Relaxed structures from a DFT study of these cases:
- P in place of one Al atom in the top plane of the Al/Ir-terminated IrAl(110) surface
- P in place of one Al atom 2.2 Å below the Al/Ir-terminated IrAl(110) surface
- P in place of one Al atom 4.4 Å below the Al/Ir-terminated IrAl(110) surface

They can include metastable forms, forms that only their symmetry keeps from distorting, and reference structures, such as a clean host or a free molecule. Many lattices were held, and may come from another functional. Learned potentials proposed many of the starting structures, and made any amorphous part.

A slab (23 Al, 24 Ir and 1 P atoms), relaxed in rev-vdW-DF2 with the first 16 atoms held:
48
Lattice="7.3646 0 0 -2.4549 6.9434 0 0 0 24.1" pbc="T T F"
Al 3.682 0 5.5
Ir 6.137 0.868 5.5
Al 1.227 1.736 5.5
Ir 3.682 2.604 5.5
Al -1.227 3.472 5.5
Ir 1.227 4.34 5.5
Al 3.682 5.207 5.5
Ir -1.227 6.075 5.5
Al 0 0 7.626
Ir 2.455 0.868 7.626
Al 4.91 1.736 7.626
Ir 0 2.604 7.626
Al 2.455 3.472 7.626
Ir 4.91 4.34 7.626
Al 0 5.207 7.626
Ir 2.455 6.075 7.626
Al 3.683 0.001 9.732
Al 1.228 1.736 9.736
Al -1.226 3.473 9.732
Al 3.684 5.209 9.736
Ir 6.136 0.87 9.759
Ir 3.683 2.605 9.76
Ir 1.229 4.34 9.76
Ir -1.225 6.075 9.759
Al 0.001 0.001 11.882
Ir 2.459 0.864 11.863
Al 4.908 1.739 11.902
Ir -0.004 2.606 11.863
Al 2.456 3.473 11.89
Ir 4.917 4.34 11.863
Al 0.004 5.207 11.901
Ir 2.453 6.082 11.864
Ir 6.138 0.869 13.974
Al 1.219 1.722 13.982
Ir 3.674 2.611 13.967
Ir 1.237 4.333 13.966
Al 3.692 5.222 13.983
Ir -1.226 6.076 13.973
Al 3.683 0 14.073
Al -1.227 3.472 14.073
Ir 2.437 0.979 16.036
Ir 0.113 2.622 16.035
Ir 4.799 4.321 16.036
Ir 2.473 5.964 16.036
Al 5.002 1.67 16.247
Al -0.092 5.272 16.246
Al 0.001 0 16.314
P 2.456 3.471 16.293

A slab (23 Al, 24 Ir and 1 P atoms), relaxed in rev-vdW-DF2 with the first 16 atoms held:
48
Lattice="7.3646 0 0 -2.4549 6.9434 0 0 0 24.1" pbc="T T F"
Al 3.682 0 5.5
Ir 6.137 0.868 5.5
Al 1.227 1.736 5.5
Ir 3.682 2.604 5.5
Al -1.227 3.472 5.5
Ir 1.227 4.34 5.5
Al 3.682 5.207 5.5
Ir -1.227 6.075 5.5
Al 0 0 7.626
Ir 2.455 0.868 7.626
Al 4.91 1.736 7.626
Ir 0 2.604 7.626
Al 2.455 3.472 7.626
Ir 4.91 4.34 7.626
Al 0 5.207 7.626
Ir 2.455 6.075 7.626
Al 1.221 1.74 9.748
Al 6.137 3.471 9.734
Al 3.688 5.203 9.748
Al 1.227 6.943 9.73
Ir 6.138 0.86 9.753
Ir 3.675 2.602 9.754
Ir 1.234 4.34 9.754
Ir -1.229 6.082 9.754
Ir 2.456 0.866 11.876
Al 4.901 1.723 11.851
Ir -0.01 2.61 11.862
Al 2.454 3.471 11.898
Ir 4.919 4.332 11.862
Al 0.008 5.219 11.85
Ir 2.453 6.076 11.876
Al -2.455 6.943 11.898
Ir 6.146 0.942 13.932
Ir 3.749 2.637 13.932
Ir 1.16 4.306 13.932
Ir -1.237 6.001 13.932
Al 1.286 1.694 14.039
Al 3.623 5.249 14.039
Al 3.682 0 14.057
P 6.136 3.472 14.207
Ir 2.457 0.866 16.045
Ir -0.017 2.616 16.007
Ir 4.925 4.328 16.008
Ir 2.451 6.077 16.045
Al 7.363 0 16.298
Al 2.453 3.472 16.299
Al 4.883 1.7 16.424
Al 0.024 5.244 16.424

A slab (23 Al, 24 Ir and 1 P atoms), relaxed in rev-vdW-DF2 with the first 16 atoms held:
48
Lattice="7.3646 0 0 -2.4549 6.9434 0 0 0 24.1" pbc="T T F"
Al 3.682 0 5.5
Ir 6.137 0.868 5.5
Al 1.227 1.736 5.5
Ir 3.682 2.604 5.5
Al -1.227 3.472 5.5
Ir 1.227 4.34 5.5
Al 3.682 5.207 5.5
Ir -1.227 6.075 5.5
Al 0 0 7.626
Ir 2.455 0.868 7.626
Al 4.91 1.736 7.626
Ir 0 2.604 7.626
Al 2.455 3.472 7.626
Ir 4.91 4.34 7.626
Al 0 5.207 7.626
Ir 2.455 6.075 7.626
Al 1.246 1.762 9.697
Al 6.136 3.471 9.731
Al 3.663 5.181 9.697
Al 1.227 6.943 9.731
Ir 6.164 0.848 9.805
Ir 3.689 2.598 9.76
Ir 1.22 4.344 9.76
Ir -1.255 6.094 9.805
Ir 2.411 0.855 11.845
Ir 0.001 2.559 11.845
Ir 4.907 4.384 11.845
Ir 2.496 6.088 11.845
P 0 -0.001 11.927
Al 4.86 1.77 11.883
Al 2.454 3.471 11.898
Al 0.049 5.172 11.883
Ir 6.171 0.843 13.857
Ir 3.692 2.596 13.938
Ir 1.216 4.347 13.938
Ir -1.263 6.1 13.857
Al 3.682 -0.001 14.045
Al 6.136 3.471 14.045
Al 1.252 1.771 14.084
Al 3.656 5.171 14.085
Ir 2.453 0.853 16.032
Ir -0.015 2.597 16.032
Ir 4.92 4.343 16.033
Ir 2.453 6.087 16.033
Al 4.901 1.739 16.321
Al 2.453 3.47 16.328
Al 0.005 5.201 16.321
Al 4.908 6.942 16.318
